Relaxed structures from a DFT study of the aqueous equilibrium [TiF5(H2O)]⁻ + F⁻ ⇌ [TiF6]²⁻ + H2O

They can include metastable forms and fragments. Learned potentials proposed many of the starting structures.

A dissolved species (6 F and 1 Ti atoms, charge -2, singlet), relaxed in B3LYP-D4 in a continuum of water:
7
pbc="F F F"
Ti 0 0 0
F -1.66 -0.753 -0.476
F 0.656 -0.348 -1.732
F -0.6 1.692 -0.567
F 0.6 -1.692 0.567
F 1.66 0.753 0.476
F -0.656 0.347 1.732

A dissolved species with 12 outer waters (6 F, 24 H, 12 O and 1 Ti atoms, charge -2, singlet), relaxed in B3LYP-D4 in a continuum of water:
43
pbc="F F F"
Ti -0.703 1.513 0.727
F -1.175 3.209 1.324
F -2.195 1.427 -0.392
F -0.168 -0.216 0.128
F -1.674 0.698 2.109
F 0.324 2.257 -0.649
F 0.832 1.527 1.859
O -3.444 -0.767 -1.503
H -3.178 -1.517 -0.916
H -3.02 0.022 -1.108
O -2.665 -2.912 0.029
H -1.824 -3.213 -0.35
H -2.425 -2.602 0.938
O -1.94 -1.355 -3.691
H -2.278 -2.184 -4.06
H -2.55 -1.14 -2.936
O -1.84 -2.043 2.516
H -0.912 -2.289 2.301
H -1.842 -1.068 2.434
O 0.331 -1.597 -2.163
H 0.065 -1.109 -1.356
H -0.466 -1.564 -2.748
O 0.728 -2.402 1.476
H 0.766 -3.094 0.776
H 0.489 -1.592 0.98
O 0.75 -3.975 -0.826
H 0.562 -3.19 -1.398
H 0.013 -4.585 -0.979
O 3.304 1.954 0.79
H 2.436 1.764 1.205
H 3.943 1.917 1.518
O 1.741 -0.594 3.45
H 1.529 -1.354 2.875
H 1.414 0.173 2.941
O 1.687 0.896 -2.68
H 1.296 0 -2.613
H 1.236 1.398 -1.973
O 2.935 4.517 -0.138
H 2.799 4.443 -1.094
H 3.104 3.591 0.166
O 0.608 5.387 1.151
H 0.003 4.624 1.197
H 1.405 5.051 0.681

A dissolved species with 12 outer waters (6 F, 24 H, 12 O and 1 Ti atoms, charge -2, singlet), relaxed in B3LYP-D4 in a continuum of water:
43
pbc="F F F"
Ti -0.464 -2.591 1.001
F 0.152 -1.146 2.048
F -1.807 -2.905 2.329
F -1.098 -4.013 0.003
F 0.71 -3.731 1.92
F -1.662 -1.418 0.136
F 0.853 -2.217 -0.282
O -1.343 -2.415 4.994
H -1.922 -2.996 5.51
H -1.57 -2.603 4.059
O 2.503 0.484 -3.652
H 2.259 0.412 -2.695
H 3.089 1.254 -3.704
O 1.284 -3.384 4.621
H 1.187 -3.538 3.661
H 0.4 -3.045 4.88
O 1.687 0.259 -1.062
H 2.225 0.676 -0.342
H 1.509 -0.66 -0.77
O 0.91 1.389 2.672
H 0.234 1.944 2.215
H 0.621 0.468 2.5
O -1.843 1.628 -3.328
H -1.537 1.422 -2.408
H -1.979 2.587 -3.337
O 0.167 0.888 -5.094
H -0.529 1.156 -4.448
H 0.987 0.759 -4.56
O -0.926 1.02 -0.828
H 0.041 0.826 -0.936
H -1.292 0.175 -0.488
O 3.049 1.434 0.992
H 2.302 1.484 1.646
H 3.283 2.355 0.803
O 0.585 2.913 -6.888
H 0.821 3.694 -6.368
H 0.438 2.199 -6.216
O -1.001 2.806 1.244
H -1.004 2.201 0.459
H -0.677 3.654 0.906
O -3.813 -0.996 2.676
H -3.717 -0.773 3.614
H -3.111 -1.657 2.515
